Relaxed surfaces of In4Al5Sb9 (I-4m2)

Miller indices refer to the conventional cell with roughly a = 13.4 Å, c = 6.3 Å. A slab's termination, or an adsorbate's site, needn't be the most stable one. Unless it was free, the lattice is the bulk crystal's, which may come from another functional.

A (100) slab (10 Al, 8 In and 18 Sb atoms), relaxed in r2SCAN+rVV10 with the first 12 atoms held:
36
Lattice="6.3134 0 0 0 13.3953 0 0 0 25.5977" pbc="T T F"
Sb 0 4.37 11.54
Sb 0 9.025 11.54
In 1.572 6.698 11.573
Sb 0.064 0 11.73
Al 1.578 2.213 11.655
Al 1.578 11.182 11.655
Al 4.735 0 13.868
Sb 3.093 2.138 13.868
In 4.741 4.403 13.868
Sb 3.157 6.698 13.868
In 4.741 8.992 13.868
Sb 3.093 11.258 13.868
Sb 6.075 0 6.761
Sb 6.073 4.588 6.971
Sb 6.073 8.807 6.971
In 1.13 2.259 7.664
In 1.13 11.137 7.664
Al 1.116 6.698 7.805
In 4.845 0 9.335
Al 4.784 4.47 9.318
Sb 3.28 6.698 9.327
Al 4.784 8.925 9.318
Sb 3.208 2.3 9.527
Sb 3.208 11.095 9.527
Sb 0.079 0 15.996
Al 1.636 2.188 16.141
Al 1.636 11.207 16.141
Sb 0.072 4.362 16.161
Sb 0.072 9.033 16.161
In 1.663 6.698 16.272
In 4.264 0 17.809
Al 4.305 4.458 17.769
Al 4.305 8.937 17.769
Sb 2.886 2.339 18.509
Sb 2.886 11.056 18.509
Sb 3.205 6.698 18.66

A (100) slab (10 Al, 8 In and 18 Sb atoms), relaxed in r2SCAN+rVV10:
36
Lattice="6.3134 0 0 0 13.3953 0 0 0 25.6923" pbc="T T F"
Sb 6.299 4.289 6.847
Sb 6.299 9.107 6.847
Sb 6.133 0 7.129
In 1.226 6.698 7.637
Al 1.183 2.155 7.86
Al 1.183 11.24 7.86
In 4.902 4.359 9.32
In 4.902 9.036 9.32
Sb 3.341 6.698 9.45
Al 4.828 0 9.474
Sb 3.193 2.133 9.588
Sb 3.193 11.263 9.588
Sb 0.15 0 11.643
Sb 0.09 4.378 11.733
Sb 0.09 9.017 11.733
Al 1.669 2.216 11.804
In 1.703 6.698 11.754
Al 1.669 11.18 11.804
In 4.86 0 13.938
Al 4.826 4.482 13.889
Al 4.826 8.913 13.889
Sb 3.247 2.319 13.96
Sb 3.307 6.698 14.049
Sb 3.247 11.076 13.96
Sb 0.036 4.565 16.104
Sb 0.036 8.83 16.104
Sb 0.185 0 16.242
Al 1.672 6.698 16.219
In 1.746 2.338 16.372
In 1.746 11.057 16.372
Al 4.34 4.542 17.832
Al 4.34 8.853 17.832
In 4.383 0 18.055
Sb 2.977 6.698 18.563
Sb 3.143 2.409 18.845
Sb 3.143 10.986 18.845

A (332) slab (25 Al, 20 In and 45 Sb atoms), relaxed in r2SCAN+rVV10:
90
Lattice="13.394 0 0 0 18.9438 0 0 0 23.4589" pbc="T T F"
Sb 8.924 18.823 6.823
Sb 4.337 0.007 6.896
Sb 8.956 12.703 6.916
Sb 4.437 12.761 6.891
Sb 8.969 6.051 7.015
Sb 0.11 6.108 7.103
Sb 4.317 6.176 7.076
Sb 13.387 12.533 7.091
Sb 0.127 18.758 7.129
In 6.682 1.307 7.695
Al 6.705 13.893 7.738
In 11.186 1.216 7.765
In 6.686 7.471 7.762
In 11.208 7.516 7.796
Al 2.191 13.869 7.82
Al 11.186 13.854 7.812
Al 2.222 1.239 7.868
Al 2.196 7.506 7.887
In 4.426 11.311 9.343
In 4.42 17.492 9.333
Sb 2.214 3.358 9.441
Al 4.431 4.885 9.421
Al 8.971 4.899 9.439
Sb 2.142 9.65 9.417
Al 13.383 11.246 9.449
In 8.983 11.307 9.399
In 8.971 17.523 9.354
Sb 6.708 3.445 9.49
Al 13.377 4.874 9.482
Sb 6.703 9.667 9.458
Sb 6.708 15.841 9.506
Sb 11.246 15.862 9.526
Al 13.389 17.48 9.479
Sb 11.158 3.333 9.589
Sb 11.249 9.638 9.6
Sb 2.131 15.868 9.551
Sb 4.464 0.054 11.729
Sb 13.294 0.086 11.694
In 2.205 1.715 11.734
In 6.723 1.715 11.725
Al 11.161 1.713 11.729
Sb 4.464 6.279 11.729
Sb 9.023 6.365 11.709
Sb 13.299 6.365 11.75
In 2.217 8 11.723
In 6.71 8 11.736
Al 11.161 8.005 11.729
Sb 0 12.81 11.661
Sb 4.464 12.861 11.729
Al 2.222 14.344 11.739
Al 6.706 14.344 11.72
Al 11.161 14.337 11.729
Sb 9.028 0.086 11.765
Sb 8.927 12.81 11.798
Sb 11.164 3.333 13.87
Sb 11.073 9.638 13.859
Sb 6.797 15.868 13.908
Sb 11.076 15.862 13.933
Sb 2.22 3.445 13.969
Sb 6.714 3.358 14.018
Al 4.497 4.885 14.038
Al 8.945 4.874 13.977
Al 13.35 4.899 14.02
Sb 6.786 9.65 14.042
Sb 2.225 9.667 14.001
Al 8.939 11.246 14.01
Sb 2.219 15.841 13.953
Al 8.933 17.48 13.98
In 4.502 11.311 14.116
In 13.338 11.307 14.06
In 4.508 17.492 14.126
In 13.35 17.523 14.105
Al 6.706 1.239 15.591
Al 6.732 7.506 15.571
Al 6.736 13.869 15.639
Al 11.136 13.854 15.647
In 11.135 1.216 15.694
In 2.242 7.471 15.697
In 11.114 7.516 15.663
Al 2.222 13.893 15.721
In 2.245 1.307 15.764
Sb 8.801 18.758 16.33
Sb 8.818 6.108 16.356
Sb 13.353 6.051 16.444
Sb 4.611 6.176 16.383
Sb 8.935 12.533 16.368
Sb 13.366 12.703 16.542
Sb 4.591 0.007 16.563
Sb 4.491 12.761 16.568
Sb 0.003 18.823 16.636

A (310) slab (15 Al, 12 In and 27 Sb atoms), relaxed in r2SCAN+rVV10 with the first 22 atoms held:
54
Lattice="6.3134 0 0 3.1567 21.1798 0 0 0 27.6588" pbc="T T F"
Al 1.578 4.917 11.443
Al 4.735 11.989 11.406
In 7.898 19.121 11.45
Sb 6.313 7 12.017
Sb 3.093 0.09 12.167
Sb 3.157 14 12.197
Al 4.735 2.118 12.843
In 1.572 9.198 12.784
In 4.729 16.218 12.902
Sb 3.093 4.146 13.519
Sb 6.313 11.416 13.489
Sb 3.157 18.416 13.669
In 4.741 6.295 14.235
Al 4.735 20.499 14.242
Al 7.892 13.426 14.28
Sb 6.377 1.442 14.871
Sb 3.157 8.472 14.961
Sb 6.377 15.502 15.051
Al 1.578 3.518 15.642
In 4.741 10.649 15.686
Al 7.892 17.625 15.679
Sb 6.313 19.708 16.253
Sb 2.816 1.324 7.785
Sb 6.863 7.902 8.061
In 3.953 3.642 8.883
Sb 6.053 12.442 9.049
Al 7.51 10.211 9.244
Sb 3.288 19.733 9.179
Sb 2.736 6.167 9.306
In 3.519 16.586 9.254
Al 4.672 0.436 9.379
Al 4.881 7.736 9.922
Al 1.504 0.7 10.058
In 7.522 14.518 10.251
Sb 6.169 16.985 10.533
Sb 6.17 2.827 10.664
Sb 3.382 9.86 10.656
Sb 3.067 12.845 16.34
Sb 6.364 5.539 16.365
In 4.653 0.748 17.139
Al 4.633 14.913 17.098
In 1.841 7.536 17.286
Sb 3.037 3.01 17.792
Sb 6.597 9.84 17.752
Sb 2.866 16.804 17.901
In 4.157 19.289 18.067
Al 4.846 4.923 18.47
Al 7.884 12.091 18.453
In 6.725 2.866 19.129
Al 4.48 9.39 19.219
Sb 5.725 13.57 19.21
Sb 6.005 0.11 19.536
Sb 3.413 6.961 19.579
Sb 3.678 11.751 20.162

A (211) slab (15 Al, 12 In and 27 Sb atoms), relaxed in r2SCAN+rVV10 with the first 18 atoms held:
54
Lattice="9.9841 0 0 -2.9942 13.0551 0 0 0 26.3897" pbc="T T F"
Sb 1.083 7.121 11.516
Sb 2.124 2.777 11.621
Sb 0.045 11.459 11.696
Al 2.996 5.287 11.933
Al 3.994 0.895 11.971
Al 1.998 9.619 11.952
Sb 6.99 8.571 12.947
Sb 7.988 4.122 13.039
Sb 5.992 12.728 13.131
In 0.044 2.263 13.437
In -0.958 6.687 13.385
Al -1.969 10.999 13.407
Sb 4.949 1.039 14.474
Sb 3.867 5.467 14.457
Sb 2.913 9.923 14.47
In 4.953 8.033 14.805
Al 3.969 12.361 14.843
In 5.947 3.626 14.874
Sb 3.056 3.016 6.967
Sb 1.047 11.704 7.007
Sb 1.856 7.326 7.072
Al 4.466 1.061 8.069
Al 3.392 5.391 8.083
Al 2.403 9.708 8.112
Sb 9.85 0.068 8.259
Sb 8.943 4.44 8.287
In 1.008 2.577 8.962
Al 0.071 6.752 9.012
In -1.015 11.41 8.956
Sb -1.817 8.681 9.151
Sb 5.948 1.362 10.23
Sb 4.962 5.772 10.197
Sb 3.985 10.064 10.207
In 7.132 3.94 10.337
In 5.168 12.651 10.413
Al 5.916 8.24 10.484
Sb -1.027 11.197 15.905
Sb 1.104 2.524 16.048
Sb 0.209 6.947 15.953
Al 3.006 0.58 16.29
Al 1.005 9.517 16.323
Al 2.039 5.027 16.383
Al 8.781 1.924 17.121
In 7.787 6.488 17.247
Sb 5.179 12.45 17.276
Sb 6.083 8.643 17.404
Sb 7.013 3.819 17.597
Al 4.553 3.291 18.437
In 3.676 7.732 18.469
In 2.674 12.131 18.471
In -2.338 11.025 18.605
Sb 3.609 0.894 18.904
Sb 1.615 9.583 18.938
Sb 2.768 5.136 18.955
